Relaxed crystal structures

Cs2MnPdCl6 (I4/mmm), relaxed in r2SCAN+U+rVV10:
{"group": "I4/mmm", "cell": {"a": 7.019, "c": 10.913}, "sites": [["Cs", "4d", 0, 0.5, 0.25], ["Mn", "2a", 0, 0, 0], ["Pd", "2b", 0, 0, 0.5], ["Cl", "4e", 0, 0, 0.2154], ["Cl", "8h", 0.2638, 0.2638, 0]]}

Cs2MnPdCl6 (P4/mmm), relaxed in r2SCAN+U+rVV10:
{"group": "P4/mmm", "cell": {"a": 5.037, "c": 10.051}, "sites": [["Cs", "2h", 0.5, 0.5, 0.2551], ["Mn", "1a", 0, 0, 0], ["Pd", "1b", 0, 0, 0.5], ["Cl", "2f", 0, 0.5, 0], ["Cl", "2e", 0, 0.5, 0.5], ["Cl", "2g", 0, 0, 0.2529]]}

Cs2MnPdCl6 (P4/mmm), relaxed in r2SCAN+U+rVV10:
{"group": "P4/mmm", "cell": {"a": 5.035, "c": 20.164}, "sites": [["Cs", "1c", 0.5, 0.5, 0], ["Cs", "2h", 0.5, 0.5, 0.2537], ["Cs", "1d", 0.5, 0.5, 0.5], ["Mn", "2g", 0, 0, 0.1267], ["Pd", "2g", 0, 0, 0.3773], ["Cl", "1a", 0, 0, 0], ["Cl", "2g", 0, 0, 0.2525], ["Cl", "1b", 0, 0, 0.5], ["Cl", "4i", 0, 0.5, 0.1264], ["Cl", "4i", 0, 0.5, 0.3768]]}

Cs2MnPdCl6 (R-3m), relaxed in r2SCAN+U+rVV10:
{"group": "R-3m", "cell": {"a": 7.126, "c": 34.893}, "sites": [["Cs", "3a", 0, 0, 0], ["Cs", "3b", 0, 0, 0.5], ["Cs", "6c", 0, 0, 0.2506], ["Mn", "6c", 0, 0, 0.1242], ["Pd", "6c", 0, 0, 0.3738], ["Cl", "9e", 0.5, 0, 0], ["Cl", "9d", 0.5, 0, 0.5], ["Cl", "18h", 0.5002, 0.4998, 0.2503]]}

Cs2MnPdCl6 (Cmcm), relaxed in r2SCAN+U+rVV10:
{"group": "Cmcm", "cell": {"a": 10.101, "b": 14.261, "c": 7.13}, "sites": [["Cs", "8g", 0.2513, 0.3742, 0.25], ["Pd", "4c", 0, 0.1223, 0.25], ["Mn", "4c", 0, 0.6262, 0.25], ["Cl", "4a", 0, 0, 0], ["Cl", "4b", 0, 0.5, 0], ["Cl", "8f", 0, 0.251, 0.5014], ["Cl", "8g", 0.2482, 0.1235, 0.25]]}
